Relaxed crystal structures

KTl2BSe3 (P21/m), relaxed in r2SCAN+rVV10:
{"group": "P2_1/m", "cell": {"a": 5.581, "b": 10.101, "c": 6.867, "beta": 96.51}, "sites": [["K", "2e", 0.2215, 0.25, 0.0425], ["Tl", "4f", 0.2555, 0.5486, 0.655], ["B", "2e", 0.607, 0.25, 0.7358], ["Se", "2e", 0.3229, 0.25, 0.5373], ["Se", "4f", 0.2599, 0.5825, 0.1609]]}

Tl3BSe3 (P21/m), no spin, relaxed in r2SCAN+rVV10:
{"group": "P2_1/m", "cell": {"a": 5.556, "b": 10.114, "c": 6.841, "beta": 97.04}, "sites": [["Tl", "2e", 0.1928, 0.25, 0.0189], ["Tl", "4f", 0.2679, 0.557, 0.6673], ["B", "2e", 0.6075, 0.25, 0.7384], ["Se", "2e", 0.3111, 0.25, 0.5516], ["Se", "4f", 0.2454, 0.5824, 0.1675]]}

KHo2CuSe4 (Cmcm), relaxed in r2SCAN+rVV10:
{"group": "Cmcm", "cell": {"a": 4.064, "b": 13.82, "c": 14.16}, "sites": [["K", "4c", 0, 0.1126, 0.25], ["Ho", "8f", 0, 0.3656, 0.0648], ["Cu", "4c", 0, 0.8403, 0.25], ["Se", "4a", 0, 0, 0], ["Se", "4c", 0, 0.4371, 0.25], ["Se", "8f", 0, 0.2661, 0.6124]]}

KCu2VSe4 (Ama2), relaxed in r2SCAN+rVV10:
{"group": "Ama2", "cell": {"a": 7.518, "b": 18.447, "c": 5.53}, "sites": [["K", "4b", 0.25, 0.1841, 0], ["Cu", "4a", 0, 0, 0.2577], ["Cu", "4b", 0.25, 0.3909, 0.2384], ["V", "4b", 0.25, 0.3909, 0.739], ["Se", "4b", 0.25, 0.2891, 0.5036], ["Se", "4b", 0.25, 0.4952, 0.4927], ["Se", "8c", 0.0029, 0.1106, 0.4786]]}

K3NaHf2Se6 (C2/m), no spin, relaxed in r2SCAN+rVV10:
{"group": "C2/m", "cell": {"a": 6.99, "b": 12.114, "c": 7.837, "beta": 107.26}, "sites": [["K", "2a", 0, 0, 0], ["Na", "2d", 0, 0.5, 0.5], ["K", "4g", 0, 0.3444, 0], ["Hf", "4h", 0, 0.1682, 0.5], ["Se", "4i", 0.2053, 0, 0.6967], ["Se", "8j", 0.2511, 0.1813, 0.2979]]}

K2HfSe3 (Cmc21), relaxed in r2SCAN+rVV10:
{"group": "Cmc2_1", "cell": {"a": 12.498, "b": 8.555, "c": 7.088}, "sites": [["K", "8b", 0.3405, 0.1635, 0.275], ["Hf", "4a", 0, 0.0881, 0.2385], ["Se", "4a", 0, 0.3695, 0.1764], ["Se", "8b", 0.1431, 0.0222, 0.5038]]}
